Relaxed point defects in Cu3NbS4 (P-43m)

Each is one defect in a periodic cell, named by the atoms that it adds and removes. Nearby atoms may have rearranged, and its site needn't be the most stable one. Unless it was free, the lattice is the bulk crystal's, which may come from another functional.

Nb in place of one S atom (Cu18Nb7S23, charge +2, atomic moments summing to 0.7 μB), loosely relaxed in r2SCAN:
48
Lattice="-5.4849 -5.4849 5.4849 -5.4849 5.4849 5.4849 -5.4849 0 -10.9698" pbc="T T T"
S -7.02 1.391 -6.914
S -9.613 -1.436 -6.813
Cu -8.186 -2.794 -5.548
Cu -8.341 2.591 -5.484
S -7.008 -1.586 -4.041
S -12.408 -1.384 -4.04
S -9.623 1.352 -4.041
Cu -11.008 3.014 -3.064
Nb -8.308 2.801 -2.787
Nb -8.175 -3.078 -2.723
Cu -5.494 -2.679 -2.711
Cu -8.293 -0.108 -2.717
Cu -13.668 0.081 -2.705
Cu -2.797 0.089 -2.706
Cu -11.151 -2.625 -2.57
S -9.704 4.594 -2.009
S -9.528 -1.629 -1.467
S -6.913 1.389 -1.489
S -12.294 1.541 -1.506
S -4.162 -1.303 -1.407
S -6.636 -3.955 -1.176
S -15.058 -1.252 -1.232
Cu -8.19 -2.713 0.042
Cu -7.912 2.509 0.126
S -12.33 -1.479 1.144
Nb -14.484 -0.251 1.246
S -1.615 -1.247 1.282
S -9.594 -4.004 1.436
S -6.886 -1.354 1.441
S -9.548 1.456 1.385
S -4.224 1.536 1.448
S -6.907 4.148 1.428
Nb -2.797 -2.669 2.708
Cu -8.228 0.078 2.746
Cu -2.95 0.071 2.745
Cu -11.005 -2.665 2.797
Nb -8.262 -2.66 2.775
Cu -5.53 -2.743 2.798
Nb -8.283 2.837 2.767
Cu -5.569 2.829 2.836
Cu -12.269 -0.086 2.859
S -6.964 -4.013 4.148
S -9.63 -1.297 4.09
S -6.966 1.492 4.136
Cu -8.325 -2.659 5.524
Cu -8.398 2.787 5.479
S -9.621 1.412 6.935
Nb -8.328 -2.66 8.257

Nb in place of one S atom (Cu18Nb7S23, charge +4, atomic moments summing to 0.9 μB), loosely relaxed in r2SCAN:
48
Lattice="-5.4849 -5.4849 5.4849 -5.4849 5.4849 5.4849 -5.4849 0 -10.9698" pbc="T T T"
S -7.015 1.438 -6.929
Cu -8.019 -2.493 -5.656
Cu -8.399 2.526 -5.475
S -6.953 -1.555 -3.992
S -9.631 1.275 -4.025
Cu -11.013 2.996 -3.089
Nb -8.14 -3.136 -2.762
Cu -5.48 -2.676 -2.696
Cu -8.304 -0.159 -2.747
Cu -13.706 0.126 -2.654
Cu -2.778 0.099 -2.666
Nb -8.327 2.68 -2.735
Cu -5.538 2.675 -2.704
Cu -11.21 -2.498 -2.533
S -9.706 4.528 -2.007
S -9.481 -1.702 -1.488
S -6.91 1.325 -1.466
S -12.281 1.615 -1.524
S -4.163 -1.304 -1.398
S -6.626 -3.974 -1.212
S -15.096 -1.224 -1.154
Cu -8.173 -2.777 0.027
Cu -7.827 2.505 0.141
S -12.37 -1.531 1.203
S -1.588 -1.257 1.223
Nb -14.497 -0.37 1.272
S -9.547 1.506 1.335
S -9.575 -4.06 1.431
S -6.92 -1.357 1.419
S -4.224 1.563 1.452
S -6.865 4.155 1.473
Nb -2.813 -2.625 2.674
Cu -8.29 0.093 2.68
Cu -2.885 0.118 2.686
Cu -5.557 -2.682 2.828
Nb -8.297 -2.642 2.754
Nb -8.284 2.849 2.768
Cu -5.591 2.773 2.876
Cu -12.007 -0.241 2.961
S -9.75 -1.267 4.002
S -4.105 -1.326 4.106
S -7.015 1.447 4.122
S -7.001 -3.936 4.175
Cu -8.367 -2.621 5.534
Cu -8.419 2.758 5.467
S -6.981 -1.31 6.947
S -9.663 1.439 6.967
Nb -8.362 -2.613 8.272

Nb in place of one S atom (Cu18Nb7S23, charge -2, atomic moments summing to 2.4 μB), loosely relaxed in r2SCAN:
48
Lattice="-5.4849 -5.4849 5.4849 -5.4849 5.4849 5.4849 -5.4849 0 -10.9698" pbc="T T T"
S -6.735 -1.182 -9.58
Nb -8.133 -2.576 -8.281
S -9.549 -1.357 -6.901
S -6.958 1.484 -6.908
Cu -8.423 -2.908 -5.568
Cu -8.29 2.738 -5.427
Nb -10.119 -4.781 -4.629
S -6.973 -1.53 -4.133
S -9.567 1.325 -4.069
Nb -8.454 -3.025 -2.952
Cu -11.07 -2.91 -2.925
Cu -10.909 2.728 -2.782
Cu -5.602 -2.762 -2.735
Nb -13.791 -2.575 -2.652
Cu -8.211 -0.191 -2.708
Cu -2.711 -0.006 -2.681
Nb -8.171 2.583 -2.7
Cu -5.431 2.61 -2.719
S -9.628 -1.534 -1.462
S -12.388 1.476 -1.457
S -4.134 -1.383 -1.421
S -6.834 1.246 -1.351
S -9.506 3.954 -1.385
S -15.087 -1.188 -1.252
Cu -8.205 -2.751 -0.083
Cu -8.2 2.619 0.019
S -9.49 -4.119 1.419
S -12.339 -1.54 1.45
S -6.893 -1.409 1.367
S -9.596 1.365 1.421
S -6.928 4.071 1.414
S -4.144 1.548 1.468
Nb -8.162 -2.767 2.745
Cu -5.424 -2.661 2.721
Cu -13.788 -0.156 2.652
Cu -8.229 -0.012 2.727
Nb -8.292 2.737 2.743
Cu -2.8 0.137 2.751
Cu -5.554 2.872 2.852
S -12.427 1.324 4.031
S -9.552 -1.442 4.054
S -6.913 1.457 4.11
S -6.791 -4.046 4.156
Cu -8.227 -2.694 5.526
Cu -8.15 2.934 5.455
S -9.502 1.566 6.833
S -6.917 -1.365 6.906
Cu -8.226 0.145 8.175

Nb in place of one Cu atom (Cu17Nb7S24, charge +1, atomic moments summing to 0.8 μB), loosely relaxed in r2SCAN:
48
Lattice="-5.4849 -5.4849 5.4849 -5.4849 5.4849 5.4849 -5.4849 0 -10.9698" pbc="T T T"
S -6.923 1.366 -6.849
Cu -8.193 -2.674 -5.495
Cu -8.261 2.803 -5.468
S -9.538 -4.106 -4.11
S -6.824 -1.391 -4.103
S -9.569 1.412 -4.086
Cu -8.187 0.009 -2.804
Nb -10.966 -2.721 -2.726
Nb -8.118 -2.735 -2.74
Cu -13.738 0.006 -2.672
Cu -2.741 -0.009 -2.74
Nb -8.226 2.747 -2.737
Cu -10.967 2.772 -2.742
S -4.076 -1.409 -1.396
S -12.365 1.419 -1.387
S -6.883 1.398 -1.42
S -9.562 4.078 -1.382
S -9.506 -1.358 -1.343
Cu -8.187 -2.804 0.016
Cu -8.221 2.731 0
S -9.565 -4.091 1.402
S -12.381 -1.381 1.411
S -6.874 -1.42 1.404
S -9.553 1.385 1.396
S -4.133 1.39 1.385
S -6.89 4.072 1.398
Nb -8.221 -2.75 2.743
Cu -10.966 -2.741 2.736
Cu -8.219 -0.011 2.745
Cu -2.762 -0.009 2.679
Cu -10.91 2.738 2.733
Nb -8.224 2.733 2.743
Cu -5.537 2.727 2.746
Nb -2.843 2.739 2.741
Cu -5.481 -2.751 2.752
Cu -13.693 0.003 2.81
S -6.887 -4.096 4.088
S -9.566 -1.419 4.084
S -4.073 -1.388 4.072
S -12.311 1.396 4.094
S -6.899 1.389 4.096
S -4.138 4.084 4.097
Cu -8.262 -2.8 5.472
Cu -8.247 2.729 5.488
S -6.93 -1.363 6.846
S -9.568 1.386 6.909
S -6.893 4.074 6.864
Nb -8.223 2.741 8.223
